Relaxed point defects in Ta2Mo2C3 (C2/m)

Each is one defect in a periodic cell, named by the atoms that it adds and removes. Nearby atoms may have rearranged, and its site needn't be the most stable one. Unless it was free, the lattice is the bulk crystal's, which may come from another functional.

Ti in place of one Mo atom (C27Mo17Ta18Ti), relaxed in r2SCAN:
63
Lattice="0 -9.2873 0 -6.2353 4.6436 5.2366 -9.1759 0 -5.26" pbc="T T T"
C -9.169 0.002 -5.233
Mo -8.178 -6.182 -3.323
Mo -8.178 -3.101 -3.323
Ti -8.176 0.003 -3.332
Mo -6.116 -7.722 -1.942
Mo -11.266 -6.183 -1.948
Mo -6.128 -4.642 -1.944
Mo -11.265 -3.1 -1.948
Mo -6.116 -1.56 -1.942
Mo -11.306 0.002 -1.923
C -2.284 -7.74 -1.285
C -7.418 -6.189 -1.294
C -12.553 -4.641 -1.3
C -2.283 -4.641 -1.283
C -7.418 -3.094 -1.294
C -12.563 -1.557 -1.295
C -2.284 -1.543 -1.285
C -7.419 0.002 -1.318
C -12.563 1.562 -1.295
Ta -3.736 -6.189 -0.686
Ta -8.876 -4.641 -0.699
Ta -14.01 -3.097 -0.686
Ta -3.736 -3.093 -0.686
Ta -8.864 -1.539 -0.683
Ta -14.005 0.002 -0.695
Ta -3.729 0.002 -0.676
Ta -8.865 1.543 -0.683
Ta -14.01 3.101 -0.686
C -5.127 -7.735 0.002
C -5.134 -4.641 -0.007
C -10.268 -3.09 -0.015
C -5.127 -1.547 0.002
C -10.27 0.002 -0.016
C -10.268 3.094 -0.015
Ta -6.531 0.002 0.642
Ta -1.399 -7.735 0.664
Ta -6.534 -6.187 0.663
Ta -11.671 -4.642 0.658
Ta -1.393 -4.642 0.684
Ta -6.534 -3.096 0.663
Ta -11.678 -1.551 0.668
Ta -1.399 -1.548 0.664
Ta -11.678 1.556 0.668
C -2.849 -6.184 1.276
C -7.985 -4.641 1.265
C -13.121 -3.116 1.268
C -2.849 -3.099 1.276
C -7.976 -1.543 1.272
C -13.132 0.002 1.265
C -2.844 0.002 1.284
C -7.976 1.547 1.272
C -13.122 3.121 1.268
Mo -4.131 -4.641 1.931
Mo -9.266 -3.093 1.914
Mo -4.122 -1.554 1.924
Mo -9.267 0.002 1.912
Mo -4.122 1.559 1.924
Mo -9.266 3.098 1.914
Mo -7.23 -4.641 3.311
Mo -7.242 -1.546 3.307
Mo -7.242 1.55 3.307
C -6.234 -1.544 5.234
C -6.234 1.548 5.234

Ti in place of one C atom (C26Mo18Ta18Ti), relaxed in r2SCAN:
63
Lattice="0 -9.2873 0 -6.2353 4.6436 5.2366 -9.1759 0 -5.26" pbc="T T T"
Mo -8.239 -6.191 -3.324
Mo -8.239 -3.092 -3.323
Mo -8.243 0.002 -3.342
Mo -5.936 -7.341 -2.18
Mo -5.936 -1.941 -2.18
Mo -11.277 -6.182 -1.954
Mo -6.106 -4.641 -1.954
Mo -11.277 -3.101 -1.954
Mo -11.275 0.002 -1.963
C -2.305 -7.75 -1.276
C -7.453 -6.159 -1.31
C -12.576 -4.641 -1.308
C -7.453 -3.124 -1.31
C -12.591 -1.545 -1.334
C -2.305 -1.533 -1.276
C -12.591 1.55 -1.334
C -2.315 -4.642 -1.235
Ti -6.499 0.002 -1.136
Ta -3.765 -6.179 -0.677
Ta -8.89 -4.642 -0.688
Ta -14.023 -3.091 -0.692
Ta -3.765 -3.104 -0.677
Ta -8.874 -1.534 -0.694
Ta -14.037 0.002 -0.709
Ta -3.746 0.002 -0.723
Ta -8.874 1.539 -0.693
Ta -14.023 3.096 -0.692
C -0.018 -6.191 -0.002
C -5.162 -4.641 0.019
C -10.265 -3.072 -0.037
C -0.018 -3.092 -0.002
C -5.212 -1.485 -0.027
C -10.265 0.002 -0.024
C -5.212 1.49 -0.028
C -10.265 3.076 -0.037
Ta -6.567 -6.22 0.629
Ta -6.567 -3.062 0.629
Ta -11.667 -1.527 0.589
Ta -11.666 1.531 0.59
Ta -1.411 -7.744 0.698
Ta -11.691 -4.641 0.653
Ta -1.409 -4.641 0.718
Ta -1.412 -1.539 0.698
C -13.146 -3.101 1.241
C -13.159 0.002 1.247
C -13.145 3.106 1.241
C -2.864 -6.186 1.275
C -7.991 -4.641 1.274
C -2.864 -3.097 1.276
C -8.016 -1.54 1.305
Ta -6.484 0.002 1.259
C -2.856 0.002 1.263
C -8.016 1.544 1.305
Mo -4.137 -4.642 1.92
Mo -9.3 -3.085 1.907
Mo -4.108 -1.54 1.926
Mo -9.317 0.002 1.931
Mo -4.108 1.545 1.926
Mo -9.3 3.089 1.907
Mo -7.266 -4.641 3.299
Mo -7.289 -1.549 3.384
Mo -7.289 1.553 3.384
C -6.246 -4.641 5.228

Sc in place of one Ta atom (C27Mo18ScTa17), relaxed in r2SCAN:
63
Lattice="0 -9.2873 0 -6.2353 4.6436 5.2366 -9.1759 0 -5.26" pbc="T T T"
C -6.902 -7.714 -3.954
C -6.902 -1.569 -3.954
Mo -8.208 -6.177 -3.317
Mo -8.208 -3.106 -3.318
Mo -8.208 0.002 -3.323
Mo -6.155 -7.712 -1.934
Mo -11.266 -6.188 -1.937
Mo -6.143 -4.642 -1.942
Mo -11.266 -3.095 -1.937
Mo -6.155 -1.57 -1.934
Mo -11.263 0.002 -1.949
C -2.281 -7.735 -1.285
C -7.427 -6.184 -1.285
C -12.567 -4.641 -1.32
C -2.281 -4.642 -1.286
C -7.427 -3.099 -1.285
C -12.558 -1.548 -1.303
C -2.282 -1.547 -1.285
C -7.405 0.002 -1.303
C -12.558 1.552 -1.303
Ta -3.736 -6.189 -0.69
Ta -8.881 -4.641 -0.685
Ta -13.987 -3.106 -0.675
Ta -3.735 -3.094 -0.69
Ta -8.863 -1.536 -0.698
Ta -14.005 0.002 -0.691
Ta -3.736 0.002 -0.693
Ta -8.863 1.541 -0.697
Ta -13.987 3.11 -0.675
C -5.13 -7.734 -0.011
C -5.136 -4.641 -0.014
C -10.251 -3.066 -0.02
C -5.13 -1.548 -0.011
C -10.266 0.002 -0.016
C -10.251 3.07 -0.02
Ta -1.398 -7.733 0.682
Ta -6.533 -6.187 0.669
Sc -11.645 -4.641 0.721
Ta -1.397 -4.642 0.677
Ta -6.532 -3.096 0.669
Ta -11.673 -1.542 0.658
Ta -1.398 -1.549 0.682
Ta -6.529 0.002 0.659
Ta -11.674 1.546 0.658
C -2.847 -6.19 1.274
C -7.986 -4.641 1.274
C -2.847 -3.093 1.274
C -7.97 -1.536 1.267
C -13.128 0.002 1.264
C -2.849 0.002 1.27
C -7.97 1.54 1.267
Mo -4.113 -4.641 1.912
Mo -9.249 -3.07 1.904
Mo -4.124 -1.545 1.921
Mo -9.263 0.002 1.915
Mo -4.123 1.549 1.92
Mo -9.249 3.075 1.903
Mo -7.242 -4.641 3.313
Mo -7.232 -1.545 3.311
Mo -7.232 1.55 3.311
C -6.233 -4.641 5.229
C -6.233 -1.544 5.231
C -6.233 1.549 5.231

Sc in place of one Mo atom (C27Mo17ScTa18), relaxed in r2SCAN:
63
Lattice="0 -9.2873 0 -6.2353 4.6436 5.2366 -9.1759 0 -5.26" pbc="T T T"
Mo -8.181 -6.165 -3.323
Mo -8.18 -3.118 -3.323
Sc -8.279 0.002 -3.284
Mo -6.105 -7.716 -1.939
Mo -11.258 -6.176 -1.949
Mo -6.12 -4.641 -1.947
Mo -11.258 -3.107 -1.949
Mo -6.106 -1.566 -1.938
Mo -11.31 0.002 -1.915
C -2.297 -7.736 -1.3
C -7.416 -6.189 -1.296
C -12.548 -4.641 -1.3
C -2.284 -4.641 -1.287
C -7.416 -3.094 -1.296
C -12.559 -1.561 -1.299
C -2.297 -1.547 -1.3
C -7.38 0.002 -1.26
C -12.559 1.566 -1.299
Ta -3.74 -6.19 -0.691
Ta -8.878 -4.641 -0.712
Ta -14.008 -3.097 -0.687
Ta -3.74 -3.093 -0.69
Ta -13.999 0.002 -0.705
Ta -3.736 0.002 -0.679
Ta -14.008 3.102 -0.687
Ta -8.848 -1.543 -0.645
Ta -8.848 1.547 -0.644
C -5.124 -7.733 0.008
C -10.27 -6.19 -0.018
C -5.135 -4.641 -0.004
C -10.27 -3.093 -0.018
C -5.124 -1.549 0.008
C -10.258 0.002 -0.021
Ta -1.413 -7.731 0.633
Ta -1.413 -1.552 0.633
Ta -6.532 -6.183 0.659
Ta -11.679 -4.642 0.666
Ta -1.391 -4.641 0.684
Ta -6.532 -3.101 0.659
Ta -11.674 -1.543 0.66
Ta -6.51 0.002 0.686
Ta -11.674 1.547 0.66
C -2.851 -6.18 1.273
C -7.991 -4.641 1.252
C -13.099 -3.087 1.263
C -2.851 -3.102 1.273
C -7.965 -1.545 1.292
C -13.131 0.002 1.26
C -2.845 0.002 1.282
C -7.964 1.549 1.292
C -13.098 3.091 1.263
Mo -4.128 -4.641 1.932
Mo -9.273 -3.094 1.908
Mo -4.121 -1.556 1.924
Mo -9.275 0.002 1.91
Mo -4.12 1.561 1.925
Mo -9.272 3.098 1.908
Mo -7.257 -4.641 3.293
Mo -7.238 -1.541 3.312
Mo -7.237 1.545 3.312
C -6.253 -4.641 5.204
C -6.233 -1.544 5.234
C -6.233 1.548 5.234

Sc in place of one C atom (C26Mo18ScTa18), relaxed in r2SCAN:
63
Lattice="0 -9.2873 0 -6.2353 4.6436 5.2366 -9.1759 0 -5.26" pbc="T T T"
Mo -8.232 -6.198 -3.352
Mo -8.232 -3.09 -3.352
Mo -8.272 0 -3.313
Mo -5.996 -7.496 -2.142
Mo -5.996 -1.791 -2.142
Mo -11.284 -6.181 -1.983
Mo -6.139 -4.644 -1.955
Mo -11.284 -3.106 -1.983
Mo -11.259 0 -1.982
C -2.341 -7.774 -1.299
C -7.451 -6.182 -1.343
C -12.576 -4.644 -1.312
C -2.37 -4.644 -1.267
C -7.451 -3.105 -1.343
C -12.56 -1.56 -1.301
C -2.341 -1.513 -1.299
C -12.56 1.56 -1.301
Ta -9.033 -1.635 -0.81
Ta -14.048 0 -0.808
Ta -9.033 1.635 -0.81
Ta -3.792 -6.189 -0.714
Ta -8.883 -4.644 -0.672
Ta -14.009 -3.105 -0.686
Ta -3.792 -3.098 -0.714
Ta -3.809 0 -0.736
Ta -14.009 3.105 -0.686
Sc -6.862 0 -0.578
C -10.304 -6.174 -0.018
C -5.166 -4.644 0.013
C -10.304 -3.114 -0.018
C -5.196 -1.485 0.027
C -10.311 0 -0.034
C -5.196 1.485 0.027
Ta -6.578 -6.242 0.613
Ta -6.578 -3.045 0.613
Ta -1.39 -7.746 0.669
Ta -11.69 -4.644 0.671
Ta -1.402 -4.644 0.683
Ta -11.685 -1.527 0.681
Ta -1.39 -1.541 0.669
Ta -11.685 1.527 0.681
C -2.832 -6.156 1.226
C -13.169 -3.117 1.249
C -2.832 -3.131 1.226
C -7.939 -1.461 1.158
C -13.164 0 1.241
C -2.805 0 1.212
C -7.939 1.461 1.158
C -13.169 3.117 1.249
C -7.981 -4.644 1.263
Ta -6.14 0 1.665
Mo -9.24 0 1.838
Mo -4.114 -4.644 1.894
Mo -9.275 -3.069 1.889
Mo -3.98 -1.55 1.926
Mo -3.98 1.55 1.926
Mo -9.275 3.069 1.889
Mo -7.297 -4.644 3.284
Mo -7.343 -1.546 3.374
Mo -7.343 1.546 3.374
C -6.238 -4.644 5.209
C -6.248 -1.547 5.182
C -6.248 1.547 5.182
